Relaxed point defects in Sn3GeO5 (P21)

Each is one defect in a periodic cell, named by the atoms that it adds and removes. Nearby atoms may have rearranged, and its site needn't be the most stable one. Unless it was free, the lattice is the bulk crystal's, which may come from another functional.

One interstitial Fe atom (FeGe8O40Sn24, charge -3, atomic moments summing to 1.3 μB), loosely relaxed in r2SCAN:
73
Lattice="0.6586 0 -10.9762 0.3293 -10.0305 -5.4881 -10.4548 0 -5.4776" pbc="T T T"
Sn -9.35 -9.964 -21.766
O -7.699 -9.126 -20.417
Ge -7.072 -9.819 -18.89
O -5.387 -9.344 -18.539
O -2.748 -9.287 -17.715
O -8.031 -9.281 -17.509
O -8.786 -3.301 -17.234
Sn -1.726 -7.689 -16.508
Sn -4.407 -5.17 -16.458
Sn -9.788 -4.984 -16.463
Sn -7.279 -7.675 -16.307
O -5.379 -8.468 -15.739
O 0.098 -8.287 -15.584
O -6.077 -4.172 -15.428
O -2.697 -9.247 -14.986
O -8.263 -9.014 -14.881
O -3.587 -4.769 -14.432
O -8.661 -4.144 -14.398
O -6.871 -6.534 -13.999
Ge -7.041 -4.78 -14.034
Ge -1.764 -4.78 -14.025
O -1.544 -6.576 -13.894
O -2.153 -2.848 -13.854
Sn -4.934 -7.601 -13.809
Sn -4.27 -2.81 -13.768
Sn 0.338 -7.457 -13.652
Sn -9.643 -2.417 -13.597
O -7.571 -1.565 -13.462
Ge -7.621 -9.724 -13.381
Ge -2.169 -9.749 -13.369
O -5.959 -9.278 -12.997
O -0.544 -9.231 -12.903
O -6.337 -4.059 -12.555
O -0.842 -4.367 -12.471
O -8.611 -9.025 -12.069
O -3.18 -8.992 -12.084
O -3.742 -3.448 -11.788
O -9.112 -3.254 -11.693
Sn -1.739 -2.524 -11.689
Sn -7.205 -2.451 -11.304
Sn -4.577 -0.088 -10.981
Sn -10.082 -4.975 -10.934
Sn -4.751 -5.015 -10.946
Sn -4.496 -9.966 -10.733
Sn -2.222 -7.261 -10.747
Sn -7.515 -7.472 -10.602
Sn 0.352 -9.984 -10.501
O -5.651 -8.297 -10.181
O -0.35 -8.043 -10.154
O -6.349 -4.075 -9.878
O -0.848 -3.833 -9.921
O -3.204 -8.623 -9.366
O -9.007 -4.236 -8.965
O -3.605 -4.062 -8.986
O -1.761 -6.225 -8.644
Ge -7.347 -4.775 -8.558
Ge -1.91 -4.471 -8.639
O -7.184 -6.533 -8.545
Sn -4.979 -7.605 -8.254
Sn 0.188 -7.159 -8.259
Ge -2.141 -9.702 -8.163
Sn -10.001 -2.472 -8.142
Sn -4.653 -2.463 -8.03
O -8.13 -1.473 -7.914
O -2.699 -1.487 -7.703
O -1.044 -8.504 -7.233
O -6.688 -4.011 -7.094
O -1.201 -3.838 -7.134
O -4.077 -3.402 -6.165
Sn -7.548 -2.518 -5.779
Sn -2.191 -2.594 -5.699
O -1.551 -4.491 -4.61
Fe -1.493 -1.417 -3.637

One interstitial Fe atom (FeGe8O40Sn24, charge -1, atomic moments summing to 2.9 μB), loosely relaxed in r2SCAN:
73
Lattice="0.6586 0 -10.9762 0.3293 -10.0305 -5.4881 -10.4548 0 -5.4776" pbc="T T T"
O -7.79 -9.1 -20.373
Ge -7.183 -9.793 -18.851
O -5.543 -9.275 -18.395
O -2.898 -9.177 -17.824
O -8.204 -9.229 -17.49
O -8.776 -3.335 -17.23
Sn -4.407 -5.141 -16.511
Sn -1.73 -7.55 -16.327
Sn -7.196 -7.596 -16.241
O -5.333 -8.44 -15.656
O 0.122 -8.203 -15.541
O -6.084 -4.184 -15.437
O -2.606 -9.173 -15.039
O -8.172 -9.039 -14.887
O -3.541 -4.694 -14.501
O -8.677 -4.167 -14.43
O -1.467 -6.479 -14.102
Ge -1.737 -4.678 -14.062
O -6.87 -6.556 -14.048
Ge -7.058 -4.798 -14.048
Sn -4.889 -7.547 -13.756
O -2.189 -2.744 -13.793
Sn -4.33 -2.812 -13.735
Sn 0.384 -7.392 -13.625
Sn -9.653 -2.441 -13.64
Ge -7.583 -9.713 -13.351
Ge -2.142 -9.739 -13.418
O -7.645 -1.539 -13.422
O -5.919 -9.265 -12.907
O -0.538 -9.196 -12.857
O -6.351 -4.083 -12.573
O -0.87 -4.341 -12.475
O -3.21 -9.01 -12.166
O -8.606 -9.005 -12.076
O -3.763 -3.509 -11.772
O -9.154 -3.257 -11.717
Sn -1.843 -2.603 -11.551
Sn -7.217 -2.504 -11.311
Sn 0.639 -5.02 -10.994
Sn -4.62 -0.048 -11.016
Sn -4.688 -9.95 -10.948
Sn -10.108 -9.88 -10.872
Sn -4.729 -5.096 -10.895
Sn 0.58 -9.928 -10.756
Sn -2.152 -7.333 -10.752
Sn -7.564 -7.456 -10.524
O -5.724 -8.363 -10.127
O -0.315 -8.182 -10.088
O -6.318 -4.11 -9.87
O -0.91 -3.902 -9.926
O -3.19 -8.63 -9.415
O -8.977 -4.185 -8.995
O -3.636 -4.151 -9.01
O -1.748 -6.321 -8.659
Ge -1.949 -4.576 -8.638
O -7.264 -6.521 -8.496
Ge -7.34 -4.773 -8.545
Sn -4.952 -7.653 -8.226
Sn 0.22 -7.227 -8.217
Ge -2.224 -9.612 -8.111
Sn -9.898 -2.517 -8.12
Sn -4.74 -2.518 -8.142
O -8.085 -1.46 -7.881
O -2.686 -1.482 -7.838
O -1.006 -8.577 -7.146
O -6.657 -3.95 -7.114
O -1.274 -3.918 -7.131
O -4.095 -3.371 -6.249
Sn -2.246 -2.502 -5.905
Sn -7.553 -2.521 -5.714
Sn 0.317 -4.957 -5.497
O -1.387 -4.172 -4.506
Fe -1.564 -1.514 -3.615

One interstitial Fe atom (FeGe8O40Sn24, charge +1, atomic moments summing to 3 μB), loosely relaxed in r2SCAN:
73
Lattice="0.6586 0 -10.9762 0.3293 -10.0305 -5.4881 -10.4548 0 -5.4776" pbc="T T T"
O -7.846 -9.09 -20.333
Ge -7.171 -9.819 -18.844
O -5.528 -9.269 -18.435
O -8.176 -9.184 -17.499
O -2.822 -9.084 -17.519
O -8.791 -3.296 -17.271
Sn -4.382 -5.076 -16.468
Sn -9.787 -4.989 -16.536
Sn -7.269 -7.533 -16.151
Sn -9.647 -0.064 -16.199
Sn -1.847 -7.554 -16.095
O -5.4 -8.38 -15.652
O 0.055 -8.38 -15.686
O -5.97 -4.123 -15.368
O -2.741 -9.133 -14.883
O -8.217 -9.007 -14.831
O -3.303 -4.322 -14.464
O -8.64 -4.239 -14.507
O -1.446 -6.598 -13.961
O -6.838 -6.533 -14.009
Ge -7.001 -4.769 -14.04
Ge -1.64 -4.829 -14.042
Sn -4.879 -7.538 -13.753
Sn 0.549 -7.546 -13.741
Sn -9.657 -2.551 -13.653
Sn -4.361 -2.613 -13.676
Ge -7.536 -9.771 -13.373
Ge -2.108 -9.811 -13.365
O -7.669 -1.55 -13.407
O -0.435 -9.314 -12.975
O -5.885 -9.254 -12.938
O -0.979 -4.056 -12.581
O -6.305 -4.014 -12.58
O -3.102 -9.105 -12.052
O -8.533 -9.187 -12.004
O -9.12 -3.398 -11.766
O -3.731 -3.34 -11.762
Sn -7.261 -2.534 -11.268
Sn -1.843 -2.509 -11.318
Sn 0.617 -9.93 -10.951
Sn -4.689 -5.022 -10.975
Sn -4.732 -9.991 -10.95
Sn -4.748 -0.013 -10.93
Sn -7.619 -7.508 -10.699
Sn -2.223 -7.428 -10.744
O -0.257 -8.139 -10.345
O -5.767 -8.338 -10.208
O -6.302 -4.122 -9.884
O -0.924 -4.067 -9.92
O -3.254 -8.921 -9.426
O -8.949 -4.273 -8.996
O -3.584 -4.235 -9.018
O -7.197 -6.56 -8.555
O -1.775 -6.524 -8.597
Ge -7.299 -4.793 -8.553
Ge -1.931 -4.763 -8.603
Sn 0.186 -7.579 -8.318
Sn -5.215 -7.526 -8.303
Sn -9.823 -2.557 -8.209
Sn -4.618 -2.543 -8.175
Ge -2.597 -9.674 -7.952
O -0.838 -9.424 -7.883
O -7.982 -1.519 -7.934
O -2.625 -1.552 -7.825
O -6.655 -4.06 -7.063
O -1.263 -4.058 -7.105
O -4.072 -3.389 -6.275
Sn -2.206 -2.611 -5.852
Sn -7.545 -2.537 -5.752
Sn 0.321 -5.077 -5.548
O -1.342 -4.246 -4.459
Fe -1.262 -1.281 -3.798
O -2.967 -1.435 -2.597

One interstitial Fe atom (FeGe8O40Sn24, charge +3, atomic moments summing to 2.9 μB), loosely relaxed in r2SCAN:
73
Lattice="0.6586 0 -10.9762 0.3293 -10.0305 -5.4881 -10.4548 0 -5.4776" pbc="T T T"
O -7.871 -9.09 -20.298
Ge -7.169 -9.869 -18.85
O -5.557 -9.279 -18.395
O -8.197 -9.327 -17.464
O -2.73 -9.234 -17.504
O -8.77 -3.294 -17.222
Sn -9.748 -5.007 -16.494
Sn -4.342 -5.047 -16.443
Sn -7.245 -7.561 -16.159
Sn -9.639 -0.065 -16.158
Sn -1.849 -7.592 -16.1
O 0.063 -8.374 -15.674
O -5.401 -8.415 -15.637
O -5.924 -4.073 -15.324
O -2.717 -9.153 -14.856
O -8.331 -9.031 -14.832
O -8.639 -4.263 -14.494
O -3.303 -4.34 -14.464
O -6.84 -6.542 -14.066
Ge -1.621 -4.776 -14.064
O -1.378 -6.536 -14.036
Ge -6.99 -4.777 -14.047
Sn 0.582 -7.509 -13.77
Sn -4.889 -7.563 -13.744
Sn -9.617 -2.555 -13.665
Sn -4.437 -2.697 -13.636
O -7.635 -1.598 -13.453
Ge -7.597 -9.774 -13.365
Ge -2.098 -9.797 -13.331
O -5.944 -9.253 -12.937
O -0.404 -9.328 -12.935
O -6.274 -4.018 -12.59
O -0.877 -4.001 -12.642
O -8.58 -9.168 -11.997
O -3.091 -9.108 -12.02
O -3.702 -3.452 -11.759
O -9.114 -3.377 -11.747
Sn -1.851 -2.576 -11.3
Sn -7.245 -2.533 -11.241
Sn -4.785 -9.984 -10.952
Sn 0.548 -9.847 -11.015
Sn -4.715 -5.065 -10.913
Sn -4.764 -0.057 -10.935
Sn -2.266 -7.387 -10.752
Sn -7.633 -7.494 -10.687
O -0.251 -8.079 -10.397
O -5.809 -8.342 -10.183
O -6.328 -4.084 -9.871
O -0.963 -4.072 -9.944
O -3.309 -8.863 -9.435
O -8.973 -4.271 -8.96
O -3.609 -4.231 -8.967
O -1.764 -6.521 -8.617
Ge -1.948 -4.766 -8.604
O -7.203 -6.533 -8.548
Ge -7.304 -4.77 -8.529
Sn 0.194 -7.591 -8.348
Sn -5.242 -7.526 -8.28
O -0.829 -9.519 -8.093
Sn -9.86 -2.602 -8.134
Sn -4.647 -2.536 -8.139
Ge -2.632 -9.702 -8.029
O -8.034 -1.52 -7.927
O -2.587 -1.55 -7.743
O -1.262 -4.052 -7.109
O -6.625 -4.014 -7.059
O -4.027 -3.304 -6.202
Sn -2.146 -2.598 -5.901
Sn -7.516 -2.489 -5.751
Sn 0.331 -5.041 -5.529
O -1.34 -4.074 -4.472
Fe -1.235 -1.161 -3.791
O -2.899 -1.458 -2.873

One interstitial Co atom (CoGe8O40Sn24, charge +3, atomic moments summing to 1.8 μB), loosely relaxed in r2SCAN:
73
Lattice="0.6586 0 -10.9762 0.3293 -10.0305 -5.4881 -10.4548 0 -5.4776" pbc="T T T"
O -7.873 -9.058 -20.277
Ge -7.199 -9.839 -18.812
O -5.584 -9.261 -18.345
O -2.756 -9.248 -17.488
O -8.228 -9.296 -17.429
O -8.81 -3.255 -17.288
Sn -9.707 -4.987 -16.529
Sn -4.356 -5.043 -16.438
Sn -7.248 -7.526 -16.159
Sn -9.644 -0.032 -16.171
Sn -1.894 -7.611 -16.062
O 0.03 -8.37 -15.653
O -5.417 -8.412 -15.604
O -5.896 -4.023 -15.321
O -2.753 -9.163 -14.811
O -8.362 -8.933 -14.801
O -3.291 -4.342 -14.479
O -8.608 -4.222 -14.514
O -6.84 -6.507 -14.08
Ge -1.625 -4.84 -14.068
Ge -6.962 -4.74 -14.057
O -1.458 -6.606 -13.934
Sn -4.912 -7.537 -13.73
Sn 0.548 -7.504 -13.749
Sn -4.369 -2.65 -13.698
Sn -9.631 -2.547 -13.666
Ge -7.624 -9.717 -13.354
O -7.648 -1.569 -13.411
Ge -2.104 -9.774 -13.283
O -0.416 -9.296 -12.908
O -5.964 -9.22 -12.903
O -0.873 -4.046 -12.662
O -6.234 -4.039 -12.57
O -8.597 -9.083 -11.984
O -3.088 -9.019 -11.969
O -9.109 -3.37 -11.757
O -3.666 -3.429 -11.797
Sn -1.788 -2.573 -11.361
Sn -7.232 -2.552 -11.264
Sn 0.513 -9.826 -10.967
Sn -10.053 -5.083 -11.022
Sn -4.797 -9.975 -10.94
Sn -4.624 -4.993 -10.903
Sn -4.783 -0.06 -10.904
Sn -7.605 -7.476 -10.641
Sn -2.35 -7.433 -10.608
O -0.351 -8.017 -10.385
O -5.792 -8.348 -10.129
O -0.952 -4.086 -9.985
O -6.271 -4.139 -9.897
O -3.3 -8.886 -9.373
O -8.947 -4.237 -9.014
O -3.597 -4.191 -8.998
O -1.82 -6.497 -8.661
Ge -1.934 -4.725 -8.623
O -7.189 -6.521 -8.531
Ge -7.301 -4.756 -8.539
Sn 0.176 -7.592 -8.313
Sn -5.241 -7.537 -8.206
Sn -9.938 -2.552 -8.226
Sn -4.607 -2.491 -8.089
Ge -2.576 -9.745 -7.973
O -0.799 -9.497 -8.008
O -8.084 -1.456 -7.928
O -2.607 -1.515 -7.666
O -6.651 -3.988 -7.069
O -1.227 -4.038 -7.139
O -4.004 -3.341 -6.205
Sn -2.114 -2.658 -5.802
Sn -7.569 -2.448 -5.818
O -1.351 -4.312 -4.535
Co -1.251 -1.13 -3.945
O -2.864 -1.467 -2.857

One interstitial Co atom (CoGe8O40Sn24, charge +1, atomic moments summing to 1.9 μB), loosely relaxed in r2SCAN:
73
Lattice="0.6586 0 -10.9762 0.3293 -10.0305 -5.4881 -10.4548 0 -5.4776" pbc="T T T"
O -7.903 -9.026 -20.315
Ge -7.236 -9.785 -18.848
O -5.603 -9.234 -18.373
O -8.252 -9.221 -17.47
O -2.857 -9.117 -17.508
O -8.836 -3.26 -17.301
Sn -9.785 -4.979 -16.558
Sn -4.422 -5.077 -16.482
Sn 0.931 -9.957 -16.444
Sn -7.247 -7.539 -16.164
Sn -1.947 -7.546 -16.036
O -5.406 -8.417 -15.628
O -0.02 -8.295 -15.63
O -5.916 -4.02 -15.334
O -2.77 -9.163 -14.833
O -8.239 -8.989 -14.843
O -3.316 -4.35 -14.493
O -8.625 -4.197 -14.55
O -6.82 -6.495 -14.058
Ge -1.656 -4.864 -14.059
Ge -6.996 -4.737 -14.075
O -1.503 -6.626 -13.888
Sn -4.879 -7.575 -13.734
Sn 0.52 -7.545 -13.713
Sn -4.449 -2.693 -13.692
Sn -9.65 -2.509 -13.687
Ge -7.576 -9.741 -13.369
O -7.67 -1.523 -13.422
Ge -2.13 -9.809 -13.307
O -5.914 -9.273 -12.912
O -0.464 -9.302 -12.895
O -0.938 -4.016 -12.661
O -6.277 -3.946 -12.631
O -8.549 -9.093 -12.013
O -3.136 -9.087 -12.01
O -9.117 -3.367 -11.791
O -3.729 -3.418 -11.808
Sn -1.882 -2.509 -11.371
Sn -7.276 -2.495 -11.268
Sn -10.064 -5.094 -11.052
Sn -4.775 -0.049 -10.955
Sn -4.713 -10.014 -10.891
Sn 0.554 -9.897 -10.879
Sn -4.711 -5.046 -10.946
Sn -2.235 -7.398 -10.694
Sn -7.597 -7.525 -10.64
O -0.286 -8.11 -10.254
O -5.747 -8.38 -10.134
O -0.949 -4.05 -9.991
O -6.335 -4.099 -9.9
O -3.146 -8.878 -9.371
O -8.978 -4.283 -9.01
O -3.601 -4.195 -9.042
O -1.774 -6.463 -8.588
Ge -7.317 -4.772 -8.556
Ge -1.94 -4.708 -8.647
O -7.172 -6.533 -8.518
Sn 0.218 -7.379 -8.294
Sn -9.931 -2.582 -8.251
Sn -5.21 -7.535 -8.235
Sn -4.624 -2.509 -8.156
Ge -2.465 -9.584 -7.883
O -8.091 -1.484 -7.932
O -2.646 -1.55 -7.767
O -0.819 -9.041 -7.432
O -1.226 -4.025 -7.167
O -6.708 -4.013 -7.064
O -4.055 -3.435 -6.301
Sn -2.179 -2.709 -5.833
Sn -7.594 -2.453 -5.82
O -1.388 -4.437 -4.551
Co -1.299 -1.35 -3.953
O -2.728 -1.313 -2.612

One interstitial Co atom (CoGe8O40Sn24, charge -1, atomic moments summing to 2 μB), loosely relaxed in r2SCAN:
73
Lattice="0.6586 0 -10.9762 0.3293 -10.0305 -5.4881 -10.4548 0 -5.4776" pbc="T T T"
Sn -9.437 -9.89 -21.843
O -7.787 -9.106 -20.347
Ge -7.18 -9.837 -18.846
O -5.544 -9.324 -18.379
O -2.89 -9.286 -17.923
O -8.204 -9.321 -17.462
O -8.729 -3.365 -17.136
Sn -4.399 -5.154 -16.512
Sn -1.686 -7.556 -16.358
Sn -7.209 -7.649 -16.255
O -5.344 -8.483 -15.675
O 0.146 -8.205 -15.548
O -6.083 -4.236 -15.417
O -2.597 -9.137 -15.073
O -8.181 -9.098 -14.875
O -3.458 -4.638 -14.563
O -8.686 -4.216 -14.385
O -1.358 -6.365 -14.212
Ge -1.668 -4.578 -14.064
O -6.883 -6.605 -14.048
Ge -7.061 -4.846 -14.029
Sn -4.885 -7.553 -13.803
Sn -4.273 -2.805 -13.742
O -2.159 -2.697 -13.722
Sn 0.41 -7.386 -13.631
Sn -9.651 -2.461 -13.644
Ge -2.148 -9.715 -13.451
O -7.637 -1.582 -13.452
Ge -7.574 -9.728 -13.326
O -5.906 -9.26 -12.917
O -0.558 -9.17 -12.863
O -0.803 -4.307 -12.456
O -6.368 -4.145 -12.543
O -3.224 -8.978 -12.207
O -8.589 -9.007 -12.056
O -3.757 -3.542 -11.779
O -9.154 -3.224 -11.701
Sn -1.841 -2.594 -11.525
Sn -7.192 -2.528 -11.328
Sn -4.69 -9.96 -11.007
Sn -4.606 -0.083 -11.041
Sn -4.736 -5.123 -10.906
Sn 0.643 -5.04 -10.939
Sn -2.113 -7.357 -10.76
Sn 0.595 -9.974 -10.698
Sn -7.542 -7.457 -10.482
O -5.71 -8.406 -10.107
O -0.288 -8.214 -10.069
O -6.328 -4.127 -9.853
O -0.915 -3.929 -9.888
O -3.134 -8.67 -9.447
O -3.657 -4.187 -9.013
O -8.994 -4.137 -8.949
O -1.747 -6.335 -8.627
Ge -1.968 -4.588 -8.604
O -7.298 -6.518 -8.47
Ge -7.367 -4.773 -8.527
Ge -2.157 -9.698 -8.175
Sn -4.871 -7.748 -8.218
Sn 0.22 -7.244 -8.191
Sn -4.821 -2.568 -8.199
Sn -9.921 -2.504 -7.982
O -2.713 -1.456 -7.888
O -8.069 -1.473 -7.818
O -0.982 -8.646 -7.151
O -6.649 -3.951 -7.111
O -1.36 -3.896 -7.08
O -4.162 -3.371 -6.29
Sn -2.369 -2.401 -5.955
Sn -7.505 -2.54 -5.659
Sn 0.3 -4.879 -5.441
O -1.257 -3.918 -4.413
Co -1.441 -1.539 -3.737

One interstitial Co atom (CoGe8O40Sn24, charge -3), relaxed in r2SCAN:
73
Lattice="0.6586 0 -10.9762 0.3293 -10.0305 -5.4881 -10.4548 0 -5.4776" pbc="T T T"
Sn -9.271 -9.983 -21.731
O -7.648 -9.128 -20.456
Ge -6.986 -9.768 -18.915
O -5.271 -9.344 -18.658
O -2.649 -9.311 -17.666
O -7.895 -9.104 -17.586
O -8.819 -3.326 -17.236
Sn -4.419 -5.162 -16.419
Sn -7.292 -7.621 -16.272
O -5.389 -8.435 -15.781
O 0.095 -8.329 -15.631
O -6.078 -4.169 -15.404
O -2.879 -9.241 -14.922
O -8.249 -9.014 -14.868
O -3.62 -4.767 -14.389
O -8.64 -4.104 -14.392
Ge -7.036 -4.768 -13.989
Ge -1.793 -4.782 -14.001
O -1.578 -6.575 -13.913
O -6.828 -6.51 -13.899
Sn -4.859 -7.63 -13.843
O -2.175 -2.854 -13.836
Sn 0.294 -7.47 -13.683
Sn -4.304 -2.795 -13.73
Sn -9.624 -2.355 -13.556
Ge -2.216 -9.781 -13.378
Ge -7.591 -9.734 -13.389
O -7.557 -1.51 -13.416
O -5.911 -9.329 -13.006
O -0.59 -9.24 -13.001
O -6.314 -3.99 -12.54
O -0.884 -4.382 -12.437
O -8.568 -9.023 -12.069
O -3.177 -9.041 -12.041
O -3.744 -3.407 -11.743
O -9.107 -3.293 -11.693
Sn -1.747 -2.527 -11.662
Sn -7.237 -2.41 -11.254
Sn -4.566 -0.061 -10.987
Sn -4.755 -4.989 -10.93
Sn 0.63 -4.982 -10.943
Sn -4.624 -9.93 -10.784
Sn -2.224 -7.33 -10.767
Sn -7.558 -7.423 -10.639
O -5.657 -8.194 -10.269
O -0.396 -8.184 -10.191
O -6.355 -4.052 -9.856
O -0.863 -3.805 -9.887
O -3.236 -8.675 -9.359
O -9.023 -4.236 -8.969
O -3.606 -4.089 -8.936
O -1.723 -6.24 -8.659
O -7.169 -6.519 -8.553
Ge -1.903 -4.491 -8.611
Ge -7.361 -4.762 -8.549
Sn 0.251 -7.22 -8.403
Sn -4.982 -7.544 -8.321
Ge -2.135 -9.711 -8.184
Sn -10.003 -2.504 -8.147
Sn -4.648 -2.481 -8.004
O -8.157 -1.481 -7.904
O -2.7 -1.52 -7.679
O -1.004 -8.502 -7.316
O -6.712 -4.02 -7.069
O -1.214 -3.863 -7.087
O -4.092 -3.38 -6.106
Sn -2.284 -7.652 -5.699
Sn -7.587 -2.548 -5.744
Sn -2.205 -2.601 -5.639
Sn 0.312 -4.995 -5.534
Sn 0.034 -0.146 -5.072
O -1.557 -4.457 -4.575
Co -1.514 -1.456 -3.551

One interstitial Co atom (CoGe8O40Sn24, charge -2, atomic moments summing to 1.1 μB), loosely relaxed in r2SCAN:
73
Lattice="0.6586 0 -10.9762 0.3293 -10.0305 -5.4881 -10.4548 0 -5.4776" pbc="T T T"
O -7.887 -8.969 -20.201
Ge -7.235 -9.779 -18.772
O -5.659 -9.203 -18.174
O -3.013 -9.444 -18.091
O -8.282 -9.339 -17.376
O -8.805 -3.247 -17.226
Sn -4.488 -5.141 -16.56
Sn -9.744 -4.989 -16.498
Sn -7.153 -7.668 -16.228
Sn -1.842 -7.413 -16.025
O 0.119 -8.03 -15.61
O -5.297 -8.483 -15.547
O -6.095 -4.144 -15.437
O -2.517 -9.237 -15.033
O -8.213 -9.002 -14.808
O -3.57 -4.786 -14.504
O -8.683 -4.168 -14.403
O -6.867 -6.535 -14.055
Ge -7.051 -4.777 -14.05
Ge -1.751 -4.738 -14.094
O -1.521 -6.58 -14.038
O -2.126 -2.841 -13.928
Sn -4.26 -2.846 -13.81
Sn -4.94 -7.555 -13.655
Sn -9.655 -2.421 -13.652
Sn 0.484 -7.472 -13.61
Ge -2.092 -9.783 -13.391
O -7.61 -1.521 -13.441
Ge -7.614 -9.695 -13.286
O -0.469 -9.262 -12.887
O -5.965 -9.239 -12.824
O -0.797 -4.395 -12.558
O -6.358 -4.085 -12.558
O -3.166 -9.008 -12.183
O -8.628 -9.04 -11.979
O -3.725 -3.54 -11.835
O -9.119 -3.172 -11.71
Sn -1.781 -2.616 -11.694
Sn -7.173 -2.459 -11.337
Sn -9.979 -4.951 -10.967
Sn -4.608 -0.094 -10.997
Sn -4.743 -5.067 -10.9
Sn -4.518 -10.015 -10.841
Sn -2.151 -7.267 -10.791
Sn 0.505 -9.913 -10.641
Sn -7.481 -7.532 -10.424
O -0.27 -8.05 -10.171
O -0.886 -3.908 -10.006
O -5.711 -8.561 -9.936
O -6.322 -4.061 -9.876
O -3.113 -8.634 -9.492
O -8.978 -4.156 -8.984
O -3.597 -4.093 -9.022
O -1.763 -6.29 -8.689
Ge -1.907 -4.533 -8.68
O -7.247 -6.473 -8.472
Ge -7.331 -4.733 -8.547
Ge -2.178 -9.745 -8.239
Sn 0.176 -7.206 -8.226
Sn -9.976 -2.463 -8.152
Sn -4.836 -7.785 -8.124
Sn -4.624 -2.46 -8.073
O -8.12 -1.443 -7.874
O -2.638 -1.516 -7.78
O -1.001 -8.661 -7.246
O -1.161 -3.889 -7.203
O -6.679 -3.931 -7.09
O -4.04 -3.421 -6.225
Sn -2.146 -2.64 -5.767
Sn -7.567 -2.447 -5.761
Sn 0.089 -9.788 -5.588
O -1.511 -4.535 -4.682
Co -1.413 -1.408 -3.755

One interstitial Co atom (CoGe8O40Sn24, atomic moments summing to 2.9 μB), loosely relaxed in r2SCAN:
73
Lattice="0.6586 0 -10.9762 0.3293 -10.0305 -5.4881 -10.4548 0 -5.4776" pbc="T T T"
O -7.802 -9.101 -20.382
Ge -7.181 -9.808 -18.874
O -5.534 -9.297 -18.428
O -2.824 -9.224 -17.772
O -8.198 -9.245 -17.501
O -8.757 -3.35 -17.191
Sn -4.386 -5.123 -16.494
Sn -1.743 -7.586 -16.362
Sn -7.203 -7.583 -16.244
O -5.346 -8.438 -15.696
O 0.085 -8.262 -15.548
O -6.063 -4.178 -15.422
O -2.662 -9.131 -14.995
O -8.191 -9.056 -14.904
O -3.493 -4.635 -14.508
O -8.675 -4.194 -14.428
O -6.857 -6.57 -14.067
O -1.406 -6.402 -14.136
Ge -7.05 -4.813 -14.049
Ge -1.702 -4.621 -14.047
Sn -4.867 -7.562 -13.799
Sn 0.408 -7.386 -13.667
Sn -4.348 -2.803 -13.699
O -2.186 -2.674 -13.743
Sn -9.642 -2.458 -13.659
Ge -7.576 -9.719 -13.368
Ge -2.143 -9.712 -13.401
O -7.651 -1.552 -13.443
O -5.902 -9.283 -12.946
O -0.533 -9.177 -12.842
O -6.343 -4.092 -12.574
O -0.809 -4.256 -12.479
O -8.577 -9 -12.08
O -3.192 -9.004 -12.122
O -3.747 -3.543 -11.765
O -9.167 -3.255 -11.717
Sn -1.867 -2.601 -11.452
Sn -7.223 -2.512 -11.308
Sn -4.724 -9.941 -10.967
Sn 0.628 -5.037 -10.978
Sn -4.638 -0.057 -11.029
Sn -10.097 -9.895 -10.899
Sn -4.746 -5.118 -10.901
Sn 0.613 -9.926 -10.813
Sn -2.16 -7.357 -10.744
Sn -7.594 -7.449 -10.546
O -5.744 -8.341 -10.157
O -0.339 -8.247 -10.075
O -6.335 -4.104 -9.873
O -0.943 -3.948 -9.904
O -3.194 -8.659 -9.403
O -8.991 -4.173 -8.974
O -3.659 -4.179 -8.993
O -1.753 -6.354 -8.614
Ge -1.978 -4.612 -8.604
O -7.244 -6.516 -8.496
Ge -7.347 -4.767 -8.54
Sn -5.005 -7.638 -8.249
Sn 0.233 -7.246 -8.232
Sn -4.79 -2.54 -8.175
Ge -2.221 -9.62 -8.119
Sn -9.904 -2.54 -8.054
O -8.103 -1.464 -7.879
O -2.686 -1.459 -7.834
O -0.95 -8.645 -7.178
O -6.648 -3.938 -7.12
O -1.333 -3.916 -7.095
O -4.126 -3.334 -6.255
Sn -2.3 -2.452 -5.958
Sn -7.531 -2.521 -5.692
Sn 0.28 -4.923 -5.478
O -1.32 -3.984 -4.432
Co -1.613 -1.579 -3.644
